Relaxed crystal structures

Cu2ZnGeSe4 (I-4), relaxed in r2SCAN:
{"group": "I-4", "cell": {"a": 5.599, "c": 11.108}, "sites": [["Cu", "2a", 0, 0, 0], ["Cu", "2c", 0, 0.5, 0.25], ["Ge", "2b", 0, 0, 0.5], ["Zn", "2d", 0, 0.5, 0.75], ["Se", "8g", 0.2548, 0.2462, 0.8756]]}

BaAgCuGeS4 (I-4), relaxed in r2SCAN:
{"group": "I-4", "cell": {"a": 6.587, "c": 8.295}, "sites": [["Ba", "2a", 0, 0, 0], ["Ge", "2b", 0, 0, 0.5], ["Cu", "2c", 0, 0.5, 0.25], ["Ag", "2d", 0, 0.5, 0.75], ["S", "8g", 0.1752, 0.21, 0.3429]]}

BaAgCuGeSe4 (I-4), relaxed in r2SCAN:
{"group": "I-4", "cell": {"a": 6.922, "c": 8.59}, "sites": [["Ba", "2a", 0, 0, 0], ["Ge", "2b", 0, 0, 0.5], ["Cu", "2c", 0, 0.5, 0.25], ["Ag", "2d", 0, 0.5, 0.75], ["Se", "8g", 0.1799, 0.2117, 0.3392]]}

CuZn2InSe4 (I-4), relaxed in r2SCAN:
{"group": "I-4", "cell": {"a": 5.74, "c": 11.468}, "sites": [["Cu", "2a", 0, 0, 0], ["Zn", "2c", 0, 0.5, 0.25], ["Zn", "2b", 0, 0, 0.5], ["In", "2d", 0, 0.5, 0.75], ["Se", "8g", 0.258, 0.2359, 0.882]]}
